Relaxed structures: Fd-3m C(110) on F-43m TbNiSb(110)

3 cells of C(110) on 1 of TbNiSb(110), with [1-1-2] along [1-10]; the film is strained by +2.5% and +2.5% in the plane and −0.3% along its normal. The learned potential PET-MAD placed the film on the substrate, for up to three pairs of terminations. DFT then relaxed up to 6 Å on each side of the interface, with the rest of the substrate held and the rest of the film rigid, and the same atoms of each slab alone.

The interface (C66H6Ni10Sb10Tb10), relaxed in r2SCAN+rVV10:
102
Lattice="4.466 0 0 0 6.3159 0 0 0 50.4" pbc="T T F"
Sb 2.233 0.065 7.395
Tb 2.23 3.202 7.456
Ni 4.463 1.513 7.647
Sb 4.464 3.17 9.68
Ni 2.233 4.714 9.697
Tb 0.001 6.309 9.704
Sb 2.233 0 11.929
Ni 0 1.579 11.929
Tb 2.233 3.158 11.929
Tb 0 0 14.162
Sb 0 3.158 14.162
Ni 2.233 4.737 14.162
Sb 2.233 0 16.395
Ni 0 1.579 16.395
Tb 2.233 3.158 16.395
Tb 0 0 18.628
Sb 0 3.158 18.628
Ni 2.233 4.737 18.628
Sb 2.233 0 20.861
Ni 0 1.579 20.861
Tb 2.233 3.158 20.861
Sb 0.006 3.157 23.116
Ni 2.229 4.715 23.086
Tb 4.455 6.309 23.073
Sb 2.195 0.057 25.264
Ni 4.456 1.57 25.298
Tb 2.263 3.231 25.375
Sb 0.09 2.854 27.51
Tb 4.351 6.032 27.585
Ni 2.252 4.082 28.251
C 1.024 0.302 29.602
C 2.387 0.915 29.558
C 3.9 4.493 29.61
C 0.956 5.062 29.573
C 2.503 2.38 29.659
C 3.893 2.966 29.653
C 3.213 0.318 30.785
C 0.213 0.839 30.794
C 0.24 2.403 30.813
C 1.682 2.962 30.816
C 1.691 4.527 30.825
C 3.172 5.068 30.816
C 0.953 0.316 32.071
C 2.439 0.846 32.059
C 2.448 2.417 32.075
C 3.931 2.946 32.071
C 3.927 4.532 32.077
C 0.946 5.057 32.077
C 3.187 0.32 33.326
C 0.211 0.846 33.327
C 0.21 2.426 33.326
C 1.7 2.951 33.327
C 1.699 4.531 33.326
C 3.188 5.057 33.327
C 0.954 0.32 34.581
C 2.444 0.846 34.581
C 2.443 2.426 34.581
C 3.933 2.951 34.581
C 3.932 4.531 34.581
C 0.956 5.057 34.581
C 3.187 0.32 35.836
C 0.211 0.846 35.836
C 0.21 2.426 35.836
C 1.7 2.951 35.836
C 1.699 4.531 35.836
C 3.188 5.057 35.836
C 0.954 0.32 37.09
C 2.444 0.846 37.091
C 2.443 2.426 37.09
C 3.933 2.951 37.091
C 3.932 4.531 37.09
C 0.956 5.057 37.091
C 3.187 0.32 38.345
C 0.211 0.846 38.345
C 0.21 2.426 38.345
C 1.7 2.951 38.345
C 1.699 4.531 38.345
C 3.188 5.057 38.345
C 0.954 0.321 39.595
C 2.444 0.846 39.596
C 2.443 2.426 39.595
C 3.933 2.951 39.596
C 3.931 4.531 39.595
C 0.956 5.057 39.596
C 3.192 0.318 40.848
C 0.207 0.849 40.849
C 0.214 2.423 40.848
C 1.696 2.954 40.849
C 1.703 4.528 40.848
C 3.185 5.059 40.849
C 0.976 0.305 42.064
C 2.424 0.861 42.065
C 2.465 2.411 42.064
C 3.912 2.966 42.065
C 3.954 4.516 42.064
C 0.935 5.072 42.065
H 2.905 0.521 42.986
H 0.494 0.646 42.985
H 4.394 2.626 42.986
H 1.983 2.751 42.985
H 1.417 4.731 42.986
H 3.472 4.857 42.985
